Relaxed structures from a DFT study of CH3C(CH2)NC(CH3)NCCH3 adsorbed on Ni-terminated δ-Ni2Si(100) (axes b < a < c)

They can include metastable forms and reference structures, such as a clean host or a free molecule. Learned potentials proposed many of the starting structures, and made any amorphous part.

A slab (C7H11N2Ni48Si24), relaxed in rev-vdW-DF2 with the first 32 atoms held:
92
Lattice="10.2355 0 0 -0.551 10.2207 0 0 0 25" pbc="T T F"
Ni 0.311 1.679 6
Ni 7.85 4.234 6
Ni 5.154 6.789 6
Ni 2.457 9.344 6
Ni 4.737 0.949 6.646
Ni 2.041 3.504 6.646
Ni 9.58 6.059 6.646
Ni 6.883 8.614 6.646
Si 9.008 0.055 6.872
Si 6.311 2.61 6.872
Si 3.615 5.165 6.872
Si 0.918 7.72 6.872
Si 2.542 1.332 7.232
Si -0.155 3.887 7.232
Si 7.384 6.443 7.232
Si 4.687 8.998 7.232
Ni 8.507 2.226 7.459
Ni 5.81 4.782 7.459
Ni 3.114 7.337 7.459
Ni 0.417 9.892 7.459
Ni 6.777 0.401 8.104
Ni 4.081 2.956 8.104
Ni 1.384 5.511 8.104
Ni 8.923 8.067 8.104
Ni 0.762 2.154 8.508
Ni 8.3 4.709 8.508
Ni 5.604 7.264 8.508
Ni 2.907 9.819 8.508
Ni 9.268 0.329 9.154
Ni 6.571 2.884 9.154
Ni 3.874 5.439 9.154
Ni 1.178 7.994 9.154
Si 4.993 1.213 9.327
Si 2.291 3.775 9.316
Si 9.827 6.336 9.342
Si 7.145 8.876 9.341
Si 8.742 2.476 9.775
Si 6.041 5.025 9.77
Si 3.351 7.581 9.78
Si 0.649 10.139 9.787
Ni 2.779 1.586 9.923
Ni 0.075 4.14 9.926
Ni 7.617 6.69 9.946
Ni 4.925 9.24 9.929
Ni 7.227 0.804 10.512
Ni 1.77 5.979 10.514
Ni 4.51 3.414 10.589
Ni 9.346 8.516 10.559
Ni 0.354 1.73 11.039
Ni 2.496 9.38 11.034
Ni 7.867 4.299 11.056
Ni 5.213 6.795 11.065
Ni 2.018 3.469 11.549
Ni 4.682 0.915 11.561
Ni 9.538 6.067 11.581
Ni 6.886 8.574 11.581
Si 6.259 2.5 11.981
Si 3.529 5.113 12.028
Ni 8.487 2.211 12.194
Ni 3.098 7.316 12.211
Si 0.878 7.676 12.24
Ni 0.406 9.889 12.216
Si 8.957 0.009 12.251
Si 2.529 1.33 12.273
Si -0.18 3.892 12.256
Ni 5.75 4.687 12.346
Si 7.315 6.383 12.318
Si 4.69 8.971 12.263
Ni 6.741 0.379 12.849
Ni 1.362 5.485 12.851
Ni 8.923 8.062 12.941
Ni 4.043 2.933 13.032
N 7.325 6.374 14.219
N 5.842 4.673 14.257
C 8.271 7.3 14.487
H 6.854 2.256 14.833
C 5.112 3.549 14.771
C 3.719 3.619 14.935
H 3.202 4.58 14.875
C 6.569 5.497 14.973
C 5.941 2.463 15.416
H 5.356 1.536 15.493
H 3.227 2.838 15.519
H 9.648 8.258 15.8
C 8.764 7.613 15.865
H 6.252 2.758 16.435
H 9.026 6.705 16.432
H 7.992 8.161 16.435
C 6.526 5.528 16.47
H 5.648 4.975 16.825
H 6.456 6.561 16.831
H 7.428 5.077 16.912

A slab (C7H11N2Ni48Si24), relaxed in rev-vdW-DF2 with the first 32 atoms held:
92
Lattice="10.2355 0 0 -0.551 10.2207 0 0 0 25" pbc="T T F"
Ni 0.311 1.679 6
Ni 7.85 4.234 6
Ni 5.154 6.789 6
Ni 2.457 9.344 6
Ni 4.737 0.949 6.646
Ni 2.041 3.504 6.646
Ni 9.58 6.059 6.646
Ni 6.883 8.614 6.646
Si 9.008 0.055 6.872
Si 6.311 2.61 6.872
Si 3.615 5.165 6.872
Si 0.918 7.72 6.872
Si 2.542 1.332 7.232
Si -0.155 3.887 7.232
Si 7.384 6.443 7.232
Si 4.687 8.998 7.232
Ni 8.507 2.226 7.459
Ni 5.81 4.782 7.459
Ni 3.114 7.337 7.459
Ni 0.417 9.892 7.459
Ni 6.777 0.401 8.104
Ni 4.081 2.956 8.104
Ni 1.384 5.511 8.104
Ni 8.923 8.067 8.104
Ni 0.762 2.154 8.508
Ni 8.3 4.709 8.508
Ni 5.604 7.264 8.508
Ni 2.907 9.819 8.508
Ni 9.268 0.329 9.154
Ni 6.571 2.884 9.154
Ni 3.874 5.439 9.154
Ni 1.178 7.994 9.154
Si 9.834 6.32 9.246
Si 4.996 1.227 9.358
Si 2.303 3.772 9.374
Si 7.135 8.897 9.355
Si 8.741 2.465 9.757
Si 6.039 5.01 9.802
Si 3.356 7.582 9.774
Si 0.635 10.148 9.781
Ni 2.773 1.578 9.944
Ni 0.082 4.134 9.915
Ni 7.612 6.688 9.883
Ni 4.933 9.26 9.936
Ni 4.468 3.408 10.535
Ni 7.244 0.893 10.577
Ni 1.835 5.912 10.554
Ni 9.303 8.501 10.579
Ni 0.312 1.768 11.04
Ni 5.199 6.825 11.029
Ni 2.505 9.401 11.032
Ni 7.899 4.179 11.077
Ni 9.551 6.036 11.442
Ni 4.724 0.937 11.586
Ni 1.981 3.511 11.636
Ni 6.875 8.53 11.598
Si 0.906 7.73 11.909
Ni 5.763 4.751 12.219
Si 7.396 6.364 12.189
Ni 3.115 7.313 12.201
Ni 0.389 9.915 12.185
Si 8.376 10.099 12.246
Si 2.525 1.347 12.28
Si 6.27 2.539 12.263
Si -0.197 3.91 12.28
Si 3.513 5.092 12.339
Si 4.67 8.971 12.263
Ni 8.502 2.078 12.439
Ni 6.715 0.308 12.906
Ni 4.062 2.921 12.906
Ni 1.275 5.662 12.929
Ni 9.011 7.95 13.017
N 9.596 3.78 14.111
C 9 2.573 14.159
N 0.142 5.879 14.503
H 1.867 7.906 14.696
C -0.186 7.225 14.848
C 9.667 4.857 14.961
C 8.723 7.655 15.014
H 7.89 6.957 15.087
H 8.722 0.744 15.216
C 0.971 8.065 15.315
H 0.719 9.134 15.3
C 8.811 1.816 15.436
H 8.564 8.625 15.491
H 7.868 2.12 15.925
H 7.809 4.721 16.047
H 9.64 1.976 16.145
C 8.886 4.858 16.24
H 1.227 7.771 16.351
H 9.031 5.796 16.784
H 9.214 4.028 16.879

A slab (C7H11N2Ni48Si24), relaxed in rev-vdW-DF2 with the first 32 atoms held:
92
Lattice="10.2355 0 0 -0.551 10.2207 0 0 0 25" pbc="T T F"
Ni 0.311 1.679 6
Ni 7.85 4.234 6
Ni 5.154 6.789 6
Ni 2.457 9.344 6
Ni 4.737 0.949 6.646
Ni 2.041 3.504 6.646
Ni 9.58 6.059 6.646
Ni 6.883 8.614 6.646
Si 9.008 0.055 6.872
Si 6.311 2.61 6.872
Si 3.615 5.165 6.872
Si 0.918 7.72 6.872
Si 2.542 1.332 7.232
Si -0.155 3.887 7.232
Si 7.384 6.443 7.232
Si 4.687 8.998 7.232
Ni 8.507 2.226 7.459
Ni 5.81 4.782 7.459
Ni 3.114 7.337 7.459
Ni 0.417 9.892 7.459
Ni 6.777 0.401 8.104
Ni 4.081 2.956 8.104
Ni 1.384 5.511 8.104
Ni 8.923 8.067 8.104
Ni 0.762 2.154 8.508
Ni 8.3 4.709 8.508
Ni 5.604 7.264 8.508
Ni 2.907 9.819 8.508
Ni 9.268 0.329 9.154
Ni 6.571 2.884 9.154
Ni 3.874 5.439 9.154
Ni 1.178 7.994 9.154
Si 5.006 1.215 9.316
Si 2.286 3.777 9.296
Si 9.831 6.334 9.339
Si 7.142 8.886 9.36
Si 6.058 5.03 9.742
Si 8.732 2.469 9.783
Si 3.343 7.577 9.784
Si 0.643 10.151 9.792
Ni 2.8 1.595 9.888
Ni 7.617 6.691 9.935
Ni 4.915 9.233 9.931
Ni 0.073 4.141 9.951
Ni 7.194 0.801 10.517
Ni 9.344 8.509 10.525
Ni 4.573 3.437 10.629
Ni 1.773 5.975 10.558
Ni 5.199 6.756 11.04
Ni 2.473 9.387 11.042
Ni 0.37 1.76 11.054
Ni 7.809 4.267 11.094
Ni 4.706 0.936 11.536
Ni 2.037 3.503 11.51
Ni 9.575 6.015 11.568
Ni 6.835 8.576 11.595
Si 3.59 5.126 11.993
Si 2.528 1.318 12.199
Ni 8.454 2.142 12.167
Si 6.246 2.564 12.164
Si 7.372 6.41 12.247
Ni 3.1 7.322 12.213
Si 0.855 7.697 12.185
Ni 0.358 9.894 12.222
Si 10.002 3.807 12.304
Si 4.653 8.994 12.268
Si 8.35 10.171 12.339
Ni 5.768 4.797 12.61
Ni 6.698 0.385 12.889
Ni 8.896 8.017 12.88
Ni 4.057 2.862 13.007
Ni 1.385 5.545 12.958
C 0.163 4.385 14.085
N 1.486 4.376 14.451
H 8.422 5.054 14.6
C 5.726 4.854 14.664
N 3.675 3.64 14.769
H 6.295 3.922 14.788
C 2.307 3.482 14.922
H 3.436 6.672 15.047
H 0.867 1.895 15.112
C 4.354 4.751 15.069
C 9.385 4.863 15.086
H 6.24 5.731 15.069
H 2.557 1.446 15.53
C 1.8 2.237 15.585
H 9.719 5.784 15.591
C 3.722 5.903 15.791
H 9.236 4.083 15.856
H 2.808 5.618 16.326
H 4.439 6.361 16.486
H 1.591 2.444 16.649

A slab (C7H11N2Ni48Si24), relaxed in rev-vdW-DF2 with the first 32 atoms held:
92
Lattice="10.2355 0 0 -0.551 10.2207 0 0 0 25" pbc="T T F"
Ni 0.311 1.679 6
Ni 7.85 4.234 6
Ni 5.154 6.789 6
Ni 2.457 9.344 6
Ni 4.737 0.949 6.646
Ni 2.041 3.504 6.646
Ni 9.58 6.059 6.646
Ni 6.883 8.614 6.646
Si 9.008 0.055 6.872
Si 6.311 2.61 6.872
Si 3.615 5.165 6.872
Si 0.918 7.72 6.872
Si 2.542 1.332 7.232
Si -0.155 3.887 7.232
Si 7.384 6.443 7.232
Si 4.687 8.998 7.232
Ni 8.507 2.226 7.459
Ni 5.81 4.782 7.459
Ni 3.114 7.337 7.459
Ni 0.417 9.892 7.459
Ni 6.777 0.401 8.104
Ni 4.081 2.956 8.104
Ni 1.384 5.511 8.104
Ni 8.923 8.067 8.104
Ni 0.762 2.154 8.508
Ni 8.3 4.709 8.508
Ni 5.604 7.264 8.508
Ni 2.907 9.819 8.508
Ni 9.268 0.329 9.154
Ni 6.571 2.884 9.154
Ni 3.874 5.439 9.154
Ni 1.178 7.994 9.154
Si 2.298 3.771 9.241
Si 9.829 6.349 9.347
Si 5.006 1.218 9.363
Si 7.141 8.888 9.359
Si 6.056 5.037 9.721
Si 8.735 2.469 9.793
Si 3.34 7.573 9.796
Si 0.652 10.131 9.789
Ni 2.797 1.592 9.904
Ni 0.079 4.143 9.867
Ni 7.612 6.694 9.946
Ni 4.916 9.239 9.948
Ni 7.196 0.825 10.527
Ni 9.337 8.513 10.532
Ni 1.745 5.968 10.583
Ni 4.604 3.446 10.652
Ni 2.514 9.404 11.039
Ni 0.367 1.705 11.059
Ni 7.792 4.261 11.052
Ni 5.204 6.718 11.081
Ni 2.055 3.496 11.431
Ni 4.68 0.987 11.612
Ni 9.538 5.989 11.574
Ni 6.833 8.591 11.589
Si 3.606 5.136 12.016
Si -0.163 3.827 12.143
Si 2.51 1.35 12.233
Ni 8.47 2.178 12.189
Si 6.219 2.565 12.225
Ni 3.08 7.329 12.211
Ni 0.406 9.833 12.224
Si 7.352 6.43 12.271
Si 0.829 7.588 12.275
Si 4.654 9.004 12.281
Si 8.394 10.19 12.289
Ni 5.831 4.758 12.685
Ni 6.729 0.389 12.886
Ni 8.884 8.016 12.881
Ni 1.398 5.328 12.971
Ni 3.942 3.041 13.07
H 7.997 3.126 14.434
H 1.257 2.217 14.516
C 6.276 4.412 14.523
H 8.393 4.843 14.472
N 3.327 3.994 14.706
C 1.917 4.274 14.797
C 7.704 4.091 14.889
C 1.438 5.586 14.958
H 2.122 6.418 15.123
C 1.087 3.078 15.179
H 0.017 3.315 15.188
H 0.416 5.729 15.32
N 5.475 4.447 15.534
C 4.13 4.559 15.595
H 7.815 4.032 15.981
H 1.384 2.762 16.197
H 3.778 6.364 16.723
C 3.671 5.274 16.843
H 2.633 5.055 17.111
H 4.342 4.975 17.658

A slab (C7H11N2Ni48Si24), relaxed in rev-vdW-DF2 with the first 32 atoms held:
92
Lattice="10.2355 0 0 -0.551 10.2207 0 0 0 25" pbc="T T F"
Ni 0.311 1.679 6
Ni 7.85 4.234 6
Ni 5.154 6.789 6
Ni 2.457 9.344 6
Ni 4.737 0.949 6.646
Ni 2.041 3.504 6.646
Ni 9.58 6.059 6.646
Ni 6.883 8.614 6.646
Si 9.008 0.055 6.872
Si 6.311 2.61 6.872
Si 3.615 5.165 6.872
Si 0.918 7.72 6.872
Si 2.542 1.332 7.232
Si -0.155 3.887 7.232
Si 7.384 6.443 7.232
Si 4.687 8.998 7.232
Ni 8.507 2.226 7.459
Ni 5.81 4.782 7.459
Ni 3.114 7.337 7.459
Ni 0.417 9.892 7.459
Ni 6.777 0.401 8.104
Ni 4.081 2.956 8.104
Ni 1.384 5.511 8.104
Ni 8.923 8.067 8.104
Ni 0.762 2.154 8.508
Ni 8.3 4.709 8.508
Ni 5.604 7.264 8.508
Ni 2.907 9.819 8.508
Ni 9.268 0.329 9.154
Ni 6.571 2.884 9.154
Ni 3.874 5.439 9.154
Ni 1.178 7.994 9.154
Si 4.981 1.22 9.258
Si 7.142 8.876 9.255
Si 2.296 3.781 9.37
Si 9.846 6.327 9.37
Si 8.746 2.48 9.767
Si 6.034 5.022 9.788
Si 3.331 7.57 9.803
Si 0.644 10.125 9.785
Ni 2.778 1.578 9.928
Ni 7.621 6.692 9.908
Ni 4.921 9.24 9.858
Ni 0.086 4.136 9.952
Ni 7.19 0.845 10.544
Ni 1.797 5.949 10.54
Ni 4.478 3.414 10.565
Ni 9.364 8.476 10.601
Ni 0.373 1.731 11.038
Ni 7.892 4.298 11.041
Ni 5.182 6.814 11.062
Ni 2.489 9.386 11.069
Ni 4.766 0.919 11.462
Ni 6.852 8.625 11.464
Ni 2.074 3.471 11.616
Ni 9.546 6.072 11.62
Si 8.978 0.032 11.958
Si 6.292 2.591 11.983
Si 4.639 8.938 12.14
Ni 8.504 2.224 12.207
Si 7.362 6.468 12.218
Ni 3.06 7.285 12.248
Si 2.572 1.312 12.252
Si -0.147 3.887 12.276
Ni 5.792 4.772 12.274
Si 3.556 5.067 12.345
Si 0.814 7.651 12.332
Ni 0.412 9.88 12.255
Ni 6.728 0.324 12.934
Ni 1.352 5.475 12.913
Ni 4.179 2.817 13.018
Ni 8.784 8.17 13.053
N 5.818 1.105 14.495
C 4.856 2.017 14.571
N 6.811 9.808 14.649
H 5.949 7.276 14.858
C 7.593 8.681 14.97
C 8.989 8.784 15.006
H 9.457 9.769 15.016
C 6.5 0.273 15.373
H 7.474 6.588 15.484
C 6.834 7.481 15.48
H 9.55 7.968 15.469
H 3.451 3.143 15.751
C 4.267 2.425 15.9
H 3.867 1.553 16.445
H 5.033 2.905 16.535
H 6.481 7.659 16.512
C 6.316 0.161 16.852
H 4.819 9.872 17.096
H 6.288 1.154 17.318
H 6.595 9.812 17.289
